Relaxed point defects in YZnPO (R-3m)

Each is one defect in a periodic cell, named by the atoms that it adds and removes. Nearby atoms may have rearranged, and its site needn't be the most stable one. Unless it was free, the lattice is the bulk crystal's, which may come from another functional.

One interstitial H atom (HO14P14Y14Zn14, charge +1), loosely relaxed in r2SCAN:
57
Lattice="-9.6875 -3.3559 0 -7.75 6.7117 0 -1.9375 -1.1186 -10.0988" pbc="T T T"
O -15.487 -0.012 -9.277
O -11.619 0.021 -9.276
O -7.756 0.002 -9.264
O -13.588 3.351 -9.276
O -9.723 -3.368 -9.247
O -3.842 -0.018 -9.244
O -9.689 3.4 -9.244
Y -11.622 -2.164 -8.729
Y -7.775 -2.235 -8.698
Y -17.373 1.086 -8.73
Y -13.562 1.111 -8.71
Y -9.68 1.135 -8.697
Y -5.808 1.101 -8.697
Y -11.69 4.438 -8.747
H -9.678 5.599 -7.965
P -13.558 -1.125 -6.717
P -9.693 -1.116 -6.715
P -5.816 -1.13 -6.724
P -15.503 2.228 -6.716
P -11.635 2.236 -6.723
P -7.74 2.237 -6.721
P -9.691 5.583 -6.522
Zn -11.628 0.006 -5.961
Zn -7.748 0.006 -5.969
Zn -13.57 3.358 -5.964
Zn -5.801 3.358 -5.958
Zn -9.647 -3.328 -5.929
Zn -3.916 0.019 -5.927
Zn -9.688 3.299 -5.937
Zn -13.557 -1.095 -4.17
Zn -9.698 -1.093 -4.171
Zn -5.839 -1.136 -4.179
Zn -15.504 2.212 -4.169
Zn -11.663 2.241 -4.175
Zn -7.732 2.236 -4.175
Zn -9.698 5.603 -3.695
P -9.665 -3.331 -3.421
P -11.624 0.014 -3.417
P -7.753 0.009 -3.423
P -3.913 0.024 -3.429
P -9.694 3.337 -3.442
P -13.585 3.359 -3.419
P -5.812 3.355 -3.41
Y -7.757 -2.23 -1.41
Y -13.548 1.107 -1.435
Y -9.681 1.143 -1.432
Y -5.818 1.123 -1.409
Y -1.933 1.152 -1.393
Y -11.679 4.455 -1.418
Y -7.717 4.469 -1.393
O -9.689 -1.091 -0.862
O -5.835 -1.124 -0.852
O -15.479 2.228 -0.862
O -11.624 2.238 -0.867
O -7.744 2.258 -0.85
O -9.708 5.578 -0.896
O -3.862 2.221 -0.85

One interstitial H atom (HO14P14Y14Zn14, atomic moments summing to 0.6 μB), loosely relaxed in r2SCAN:
57
Lattice="-9.6875 -3.3559 0 -7.75 6.7117 0 -1.9375 -1.1186 -10.0988" pbc="T T T"
O -15.511 0.022 -9.256
O -11.641 -0.014 -9.255
O -7.756 0.002 -9.253
O -13.537 3.359 -9.254
O -9.612 -3.304 -9.245
O -3.953 0.049 -9.246
O -9.692 3.273 -9.245
Y -11.628 -2.276 -8.705
Y -7.715 -2.231 -8.7
Y -17.471 1.143 -8.703
Y -13.566 1.118 -8.703
Y -9.699 1.084 -8.701
Y -5.842 1.143 -8.7
Y -11.589 4.494 -8.706
H -9.712 5.583 -8.422
P -13.563 -1.119 -6.695
P -9.69 -1.123 -6.693
P -5.811 -1.125 -6.693
P -15.494 2.232 -6.694
P -11.63 2.23 -6.696
P -7.752 2.236 -6.695
P -9.691 5.588 -6.566
Zn -7.75 0.002 -5.95
Zn -9.659 -3.344 -5.94
Zn -11.626 -0.002 -5.944
Zn -3.897 0.019 -5.943
Zn -9.692 3.325 -5.95
Zn -13.559 3.359 -5.944
Zn -5.812 3.36 -5.947
Zn -13.569 -1.103 -4.155
Zn -9.697 -1.108 -4.157
Zn -5.824 -1.125 -4.156
Zn -15.502 2.234 -4.152
Zn -11.64 2.233 -4.155
Zn -7.744 2.238 -4.158
Zn -9.692 5.597 -3.998
P -9.677 -3.34 -3.399
P -11.629 0.007 -3.394
P -7.755 0.005 -3.405
P -3.891 0.018 -3.405
P -9.691 3.346 -3.405
P -13.568 3.363 -3.395
P -5.818 3.364 -3.398
Y -7.733 -2.219 -1.389
Y -13.572 1.13 -1.401
Y -9.695 1.109 -1.4
Y -5.82 1.127 -1.406
Y -1.954 1.139 -1.386
Y -11.624 4.475 -1.397
Y -7.741 4.457 -1.386
O -5.78 -1.106 -0.858
O -11.626 2.24 -0.851
O -7.764 2.209 -0.858
O -3.902 2.256 -0.857
O -9.67 5.601 -0.851
O -9.689 -1.138 -0.845
O -15.518 2.251 -0.844
